Relaxed structures: LiCaCl3

In LiCaCl3, one Ca atom in 6 was replaced by Sr or Y. All runs used one cell of 30 atoms, in which the atoms and the lattice relaxed.

LiCaCl3 (R3c), relaxed in r2SCAN+D3(BJ)-ATM:
{"group": "R3c", "cell": {"a": 6.631, "c": 18.035}, "sites": [["Ca", "6a", 0, 0, 0.301], ["Cl", "18b", 0.0378, 0.3424, 0.0687], ["Li", "6a", 0, 0, 0.0011]]}

LiCaCl3 (R3c), relaxed in PBE0-1/3:
{"group": "R3c", "cell": {"a": 6.679, "c": 18.229}, "sites": [["Ca", "6a", 0, 0, 0.3012], ["Cl", "18b", 0.0363, 0.3441, 0.0676], ["Li", "6a", 0, 0, 0.0042]]}

Sr substituting for Ca in LiCaCl3 (R3c), 1 in 6, relaxed in HSE06:
30
Lattice="-3.3684 5.8343 0 3.3684 5.8343 0 0 0 -18.3856" pbc="T T T"
Li 0 0 -18.233
Cl -0.922 2.007 -17.109
Cl 2.091 4.032 -17.109
Cl -1.169 5.629 -17.109
Ca 0 7.779 -15.891
Li 0 3.89 -15.183
Cl 0.925 5.904 -14.077
Cl -2.086 7.916 -14.077
Cl 1.162 9.517 -14.077
Ca 0 0 -12.854
Li 0 7.779 -12.159
Cl -1.28 5.968 -11.043
Cl 2.208 7.576 -11.043
Cl -0.929 9.793 -11.043
Ca 0 3.89 -9.807
Li 0 0 -9.146
Cl 0.917 2 -8.004
Cl -2.095 4.04 -8.004
Cl 1.178 5.629 -8.004
Ca 0 7.779 -6.771
Li 0 3.89 -6.103
Cl -0.774 5.883 -4.941
Cl 2.029 8.057 -4.941
Cl -1.255 9.397 -4.941
Sr 0 0 -3.753
Li 0 7.779 -2.845
Cl 1.247 5.977 -1.763
Cl -2.184 7.6 -1.763
Cl 0.937 9.76 -1.763
Ca 0 3.89 -0.528

Sr substituting for Ca in LiCaCl3 (R3c), 1 in 6, relaxed in PBEsol:
30
Lattice="-3.3228 5.7553 0 3.3228 5.7553 0 0 0 -17.932" pbc="T T T"
Li 0 0 -17.914
Cl -0.872 1.984 -16.653
Cl 2.041 4.008 -16.653
Cl -1.169 5.519 -16.653
Ca 0 7.674 -15.524
Li 0 3.837 -14.926
Cl 0.877 5.828 -13.691
Cl -2.037 7.837 -13.691
Cl 1.16 9.356 -13.691
Ca 0 0 -12.555
Li 0 7.674 -11.967
Cl -1.282 5.915 -10.725
Cl 2.164 7.443 -10.725
Cl -0.882 9.663 -10.725
Ca 0 3.837 -9.574
Li 0 0 -9.016
Cl 0.866 1.973 -7.751
Cl -2.047 4.019 -7.751
Cl 1.181 5.519 -7.751
Ca 0 7.674 -6.607
Li 0 3.837 -6.038
Cl -0.703 5.805 -4.755
Cl 1.97 7.999 -4.755
Cl -1.267 9.217 -4.755
Sr 0 0 -3.696
Li 0 7.674 -2.927
Cl 1.259 5.929 -1.688
Cl -2.141 7.456 -1.688
Cl 0.882 9.637 -1.688
Ca 0 3.837 -0.542

Sr substituting for Ca in LiCaCl3 (R3c), 1 in 6, relaxed in r2SCAN:
30
Lattice="-3.3552 5.8114 0 3.3552 5.8114 0 0 0 -18.2201" pbc="T T T"
Li 0 0 -18.152
Cl -0.904 1.998 -16.937
Cl 2.077 4.03 -16.937
Cl -1.173 5.596 -16.937
Ca 0 7.749 -15.756
Li 0 3.874 -15.114
Cl 0.908 5.88 -13.929
Cl -2.072 7.897 -13.929
Cl 1.165 9.469 -13.929
Ca 0 0 -12.742
Li 0 7.749 -12.114
Cl -1.279 5.956 -10.918
Cl 2.192 7.537 -10.918
Cl -0.912 9.753 -10.918
Ca 0 3.874 -9.716
Li 0 0 -9.121
Cl 0.897 1.988 -7.901
Cl -2.082 4.04 -7.901
Cl 1.185 5.595 -7.901
Ca 0 7.749 -6.707
Li 0 3.874 -6.096
Cl -0.736 5.858 -4.861
Cl 2.005 8.057 -4.861
Cl -1.269 9.331 -4.861
Sr 0 0 -3.738
Li 0 7.749 -2.911
Cl 1.252 5.968 -1.731
Cl -2.168 7.554 -1.731
Cl 0.916 9.723 -1.731
Ca 0 3.874 -0.53

Sr substituting for Ca in LiCaCl3 (R3c), 1 in 6, relaxed in r2SCAN+D3(BJ)-ATM:
30
Lattice="-3.3363 5.7786 0 3.3363 5.7786 0 0 0 -18.0345" pbc="T T T"
Li 0 0 -17.999
Cl -0.883 1.98 -16.756
Cl 2.063 4.024 -16.756
Cl -1.18 5.553 -16.756
Ca 0 7.705 -15.609
Li 0 3.852 -14.987
Cl 0.886 5.84 -13.776
Cl -2.058 7.87 -13.776
Cl 1.172 9.405 -13.776
Ca 0 0 -12.624
Li 0 7.705 -12.013
Cl -1.274 5.94 -10.794
Cl 2.166 7.484 -10.794
Cl -0.891 9.691 -10.794
Ca 0 3.852 -9.626
Li 0 0 -9.048
Cl 0.874 1.969 -7.804
Cl -2.068 4.037 -7.804
Cl 1.194 5.551 -7.804
Ca 0 7.705 -6.647
Li 0 3.852 -6.052
Cl -0.708 5.819 -4.794
Cl 1.987 8.034 -4.794
Cl -1.279 9.261 -4.794
Sr 0 0 -3.723
Li 0 7.705 -2.908
Cl 1.252 5.951 -1.705
Cl -2.145 7.498 -1.705
Cl 0.893 9.666 -1.705
Ca 0 3.852 -0.539

Sr substituting for Ca in LiCaCl3 (R3c), 1 in 6, relaxed in PBE0-1/3:
30
Lattice="-3.3591 5.8182 0 3.3591 5.8182 0 0 0 -18.2833" pbc="T T T"
Li 0 0 -18.162
Cl -0.908 2.002 -17.006
Cl 2.079 4.031 -17.006
Cl -1.171 5.604 -17.006
Ca 0 7.758 -15.81
Li 0 3.879 -15.127
Cl 0.911 5.888 -13.989
Cl -2.075 7.903 -13.989
Cl 1.164 9.482 -13.989
Ca 0 0 -12.788
Li 0 7.758 -12.116
Cl -1.281 5.961 -10.97
Cl 2.197 7.546 -10.97
Cl -0.915 9.766 -10.97
Ca 0 3.879 -9.756
Li 0 0 -9.117
Cl 0.903 1.993 -7.945
Cl -2.084 4.039 -7.945
Cl 1.181 5.604 -7.945
Ca 0 7.758 -6.737
Li 0 3.879 -6.084
Cl -0.756 5.868 -4.898
Cl 2.015 8.048 -4.898
Cl -1.259 9.357 -4.898
Sr 0 0 -3.741
Li 0 7.758 -2.87
Cl 1.251 5.971 -1.746
Cl -2.172 7.567 -1.746
Cl 0.921 9.734 -1.746
Ca 0 3.879 -0.533

Y substituting for Ca in LiCaCl3 (R3c), 1 in 6, spin-polarized, relaxed in HSE06:
30
Lattice="-3.3605 5.8206 0 3.3605 5.8206 0 0 0 -18.1715" pbc="T T T"
Cl -0.923 1.991 -16.972
Cl 2.098 4.026 -16.972
Cl -1.175 5.624 -16.972
Ca 0 7.761 -15.744
Li 0 3.88 -15.028
Cl 0.922 5.887 -13.928
Cl -2.084 7.899 -13.928
Cl 1.162 9.496 -13.928
Ca 0 0 -12.695
Li 0 7.761 -12.014
Cl -1.274 5.964 -10.888
Cl 2.194 7.556 -10.888
Cl -0.919 9.763 -10.888
Ca 0 3.88 -9.672
Li 0 0 -8.918
Cl 0.917 2.016 -7.843
Cl -2.073 4.018 -7.843
Cl 1.156 5.607 -7.843
Ca 0 7.761 -6.629
Li 0 3.88 -5.98
Cl -0.894 5.889 -4.794
Cl 2.068 7.922 -4.794
Cl -1.174 9.471 -4.794
Y 0 0 -3.559
Li 0 7.761 -3.009
Cl 1.224 5.96 -1.834
Cl -2.171 7.601 -1.834
Cl 0.947 9.721 -1.834
Ca 0 3.88 -0.571
Li 0 0 -0.011

Y substituting for Ca in LiCaCl3 (R3c), 1 in 6, spin-polarized, relaxed in PBEsol:
30
Lattice="-3.2991 5.7141 0 3.2991 5.7141 0 0 0 -17.9262" pbc="T T T"
Li 0 0 -17.885
Cl -0.877 1.972 -16.694
Cl 2.029 3.969 -16.694
Cl -1.153 5.487 -16.694
Ca 0 7.619 -15.516
Li 0 3.809 -14.956
Cl 0.873 5.774 -13.699
Cl -2.034 7.785 -13.699
Cl 1.161 9.298 -13.699
Ca 0 0 -12.527
Li 0 7.619 -11.955
Cl -1.267 5.885 -10.706
Cl 2.135 7.388 -10.706
Cl -0.868 9.583 -10.706
Ca 0 3.809 -9.546
Li 0 0 -8.957
Cl 0.862 1.969 -7.715
Cl -2.025 3.983 -7.715
Cl 1.162 5.476 -7.715
Ca 0 7.619 -6.565
Li 0 3.809 -6.009
Cl -0.887 5.783 -4.728
Cl 2.034 7.768 -4.728
Cl -1.146 9.306 -4.728
Y 0 0 -3.528
Li 0 7.619 -3.054
Cl 1.262 5.898 -1.751
Cl -2.121 7.386 -1.751
Cl 0.859 9.572 -1.751
Ca 0 3.809 -0.607

Y substituting for Ca in LiCaCl3 (R3c), 1 in 6, spin-polarized, relaxed in r2SCAN:
30
Lattice="-3.3475 5.7981 0 3.3475 5.7981 0 0 0 -18.0544" pbc="T T T"
Cl -0.911 1.982 -16.846
Cl 2.086 4.018 -16.846
Cl -1.176 5.596 -16.846
Ca 0 7.731 -15.638
Li 0 3.865 -14.994
Cl 0.908 5.861 -13.819
Cl -2.073 7.88 -13.819
Cl 1.166 9.452 -13.819
Ca 0 0 -12.613
Li 0 7.731 -11.985
Cl -1.275 5.95 -10.798
Cl 2.179 7.517 -10.798
Cl -0.905 9.725 -10.798
Ca 0 3.865 -9.607
Li 0 0 -8.931
Cl 0.905 2.005 -7.776
Cl -2.064 4.012 -7.776
Cl 1.159 5.579 -7.776
Ca 0 7.731 -6.583
Li 0 3.865 -6.002
Cl -0.859 5.857 -4.738
Cl 2.053 7.924 -4.738
Cl -1.193 9.412 -4.738
Y 0 0 -3.576
Li 0 7.731 -3
Cl 1.233 5.942 -1.809
Cl -2.165 7.557 -1.809
Cl 0.932 9.693 -1.809
Ca 0 3.865 -0.573
Li 0 0 -0.051

Y substituting for Ca in LiCaCl3 (R3c), 1 in 6, spin-polarized, relaxed in r2SCAN+D3(BJ)-ATM:
30
Lattice="-3.3278 5.7638 0 3.3278 5.7638 0 0 0 -17.8999" pbc="T T T"
Cl -0.89 1.965 -16.688
Cl 2.071 4.01 -16.688
Cl -1.181 5.552 -16.688
Ca 0 7.685 -15.509
Li 0 3.843 -14.892
Cl 0.888 5.818 -13.691
Cl -2.061 7.85 -13.691
Cl 1.173 9.387 -13.691
Ca 0 0 -12.513
Li 0 7.685 -11.902
Cl -1.269 5.932 -10.696
Cl 2.153 7.463 -10.696
Cl -0.884 9.661 -10.696
Ca 0 3.843 -9.536
Li 0 0 -8.88
Cl 0.886 1.986 -7.703
Cl -2.051 4.004 -7.703
Cl 1.165 5.538 -7.703
Ca 0 7.685 -6.54
Li 0 3.843 -5.973
Cl -0.839 5.813 -4.691
Cl 2.041 7.894 -4.691
Cl -1.202 9.348 -4.691
Y 0 0 -3.558
Li 0 7.685 -2.989
Cl 1.229 5.925 -1.781
Cl -2.139 7.501 -1.781
Cl 0.91 9.63 -1.781
Ca 0 3.843 -0.578
Li 0 0 -0.059

Y substituting for Ca in LiCaCl3 (R3c), 1 in 6, spin-polarized, relaxed in PBE0-1/3:
30
Lattice="-3.3518 5.8055 0 3.3518 5.8055 0 0 0 -18.0946" pbc="T T T"
Cl -0.911 1.986 -16.891
Cl 2.087 4.024 -16.891
Cl -1.176 5.601 -16.891
Ca 0 7.741 -15.68
Li 0 3.87 -14.983
Cl 0.91 5.871 -13.861
Cl -2.074 7.887 -13.861
Cl 1.164 9.464 -13.861
Ca 0 0 -12.645
Li 0 7.741 -11.98
Cl -1.276 5.956 -10.834
Cl 2.183 7.528 -10.834
Cl -0.908 9.738 -10.834
Ca 0 3.87 -9.635
Li 0 0 -8.905
Cl 0.907 2.01 -7.805
Cl -2.064 4.015 -7.805
Cl 1.158 5.586 -7.805
Ca 0 7.741 -6.607
Li 0 3.87 -5.97
Cl -0.875 5.873 -4.765
Cl 2.055 7.917 -4.765
Cl -1.18 9.433 -4.765
Y 0 0 -3.56
Li 0 7.741 -3.007
Cl 1.229 5.954 -1.817
Cl -2.162 7.57 -1.817
Cl 0.933 9.698 -1.817
Ca 0 3.87 -0.572
Li 0 0 -0.025
